Relaxed structures: R-3m Sb2Te3(0001) on P-3m1 Tm2O2S(0001)

3 cells of Sb2Te3(0001) on 4 of Tm2O2S(0001), with [1-100] along [11-20]; the film is strained by −0.1% and −0.1% in the plane and +0.1% along its normal. The learned potential PET-MAD placed the film on the substrate, for up to three pairs of terminations. DFT then relaxed up to 6 Å on each side of the interface, with the rest of the substrate held and the rest of the film rigid, and the same atoms of each slab alone.

The interface (24 O, 12 S, 18 Sb, 27 Te and 24 Tm atoms), relaxed in r2SCAN+rVV10:
105
Lattice="7.4109 0 0 -3.7054 6.418 0 0 0 64" pbc="T T F"
O -0.001 2.14 7.378
O 3.705 2.14 7.378
O -1.853 5.349 7.378
O 1.852 5.349 7.378
Tm 1.851 1.07 8
Tm 5.557 1.07 8
Tm -0.002 4.279 8
Tm 3.704 4.279 8
S -0.001 0.001 9.899
S 3.704 0.001 9.899
S -1.854 3.21 9.899
S 1.852 3.21 9.899
Tm -0.002 2.139 11.788
Tm 3.703 2.139 11.788
Tm -1.855 5.348 11.788
Tm 1.85 5.348 11.788
O 1.853 1.07 12.408
O 5.558 1.07 12.408
O 0 4.279 12.408
O 3.705 4.279 12.408
O 0 2.139 14.081
O 3.705 2.139 14.081
O -1.853 5.348 14.081
O 1.853 5.348 14.081
Tm 1.853 1.07 14.646
Tm 5.558 1.07 14.646
Tm 0 4.279 14.646
Tm 3.705 4.279 14.646
S 0 0 16.482
S 3.705 0 16.482
S -1.853 3.209 16.482
S 1.853 3.209 16.482
Tm 0 2.139 18.317
Tm 3.705 2.139 18.317
Tm -1.853 5.348 18.317
Tm 1.853 5.348 18.317
O 1.853 1.07 18.882
O 5.558 1.07 18.882
O 0 4.279 18.882
O 3.705 4.279 18.882
O 0 2.139 20.555
O 3.705 2.139 20.553
O -1.852 5.348 20.553
O 1.853 5.349 20.553
Tm 1.853 1.069 21.118
Tm 5.557 1.069 21.119
Tm 0 4.28 21.118
Tm 3.706 4.279 21.116
S 3.705 0 22.961
S 1.857 3.211 22.957
S 5.555 3.212 22.957
S 3.706 6.413 22.957
Tm 0.001 2.14 24.773
Tm 3.715 2.143 24.803
Tm 1.852 5.338 24.804
Tm -1.86 5.354 24.806
O 5.577 1.05 25.366
O 1.86 1.096 25.369
O -0.025 4.272 25.369
O 3.706 4.277 25.381
Te 4.943 2.143 28.407
Te 1.323 4.266 28.407
Te -2.437 6.336 28.407
Sb 3.747 4.248 30.08
Sb 0.041 6.388 30.091
Sb 0.041 2.111 30.156
Te 2.492 2.092 32.094
Te -1.169 4.24 32.092
Te 2.507 6.414 32.094
Sb 4.982 2.111 34.073
Sb 1.277 4.25 34.073
Sb -2.428 6.389 34.073
Te 0.042 2.111 35.776
Te 3.747 4.25 35.776
Te 0.042 6.389 35.776
Te 2.512 2.111 38.806
Te -1.193 4.25 38.806
Te 2.512 6.389 38.806
Sb 4.982 2.111 40.509
Sb 1.277 4.25 40.509
Sb -2.428 6.389 40.509
Te 0.042 2.111 42.484
Te 3.747 4.25 42.484
Te 0.042 6.389 42.484
Sb 2.512 2.111 44.459
Sb -1.193 4.25 44.459
Sb 2.512 6.389 44.459
Te 4.982 2.111 46.161
Te 1.277 4.25 46.161
Te -2.428 6.389 46.161
Te 0.042 2.111 49.192
Te 3.747 4.25 49.192
Te 0.042 6.389 49.192
Sb 2.512 2.111 50.895
Sb -1.193 4.25 50.895
Sb 2.512 6.389 50.895
Te 4.984 2.112 52.863
Te 1.278 4.251 52.863
Te -2.427 6.39 52.863
Sb 0.048 2.111 54.838
Sb 3.754 4.25 54.838
Sb 0.048 6.39 54.838
Te 2.516 2.11 56.532
Te -1.19 4.25 56.532
Te 2.516 6.389 56.532

The strained slab of R-3m Sb2Te3(0001) alone (18 Sb and 27 Te atoms), relaxed in r2SCAN+rVV10:
45
Lattice="7.4109 0 0 -3.7054 6.418 0 0 0 43.2" pbc="T T F"
Te 4.982 2.107 7.551
Te 1.279 4.25 7.555
Te -2.429 6.385 7.554
Sb 0.044 2.115 9.247
Sb 3.75 4.253 9.249
Sb 0.044 6.394 9.248
Te 2.514 2.111 11.221
Te -1.191 4.25 11.222
Te 2.514 6.39 11.223
Sb 4.984 2.11 13.19
Sb 1.279 4.25 13.19
Sb -2.427 6.389 13.19
Te 0.043 2.11 14.892
Te 3.749 4.25 14.892
Te 0.043 6.389 14.892
Te 2.514 2.11 17.923
Te -1.192 4.25 17.923
Te 2.514 6.389 17.923
Sb 4.984 2.11 19.625
Sb 1.279 4.25 19.625
Sb -2.427 6.389 19.625
Te 0.043 2.11 21.601
Te 3.749 4.25 21.601
Te 0.043 6.389 21.601
Sb 2.514 2.11 23.576
Sb -1.192 4.25 23.576
Sb 2.514 6.389 23.576
Te 4.984 2.11 25.278
Te 1.279 4.25 25.278
Te -2.427 6.389 25.278
Te 0.043 2.11 28.309
Te 3.749 4.25 28.309
Te 0.043 6.389 28.309
Sb 2.514 2.11 30.011
Sb -1.192 4.25 30.011
Sb 2.514 6.389 30.011
Te 4.985 2.112 31.98
Te 1.28 4.251 31.98
Te -2.426 6.39 31.98
Sb 0.05 2.111 33.955
Sb 3.755 4.25 33.955
Sb 0.05 6.39 33.955
Te 2.517 2.11 35.649
Te -1.188 4.249 35.649
Te 2.517 6.389 35.649
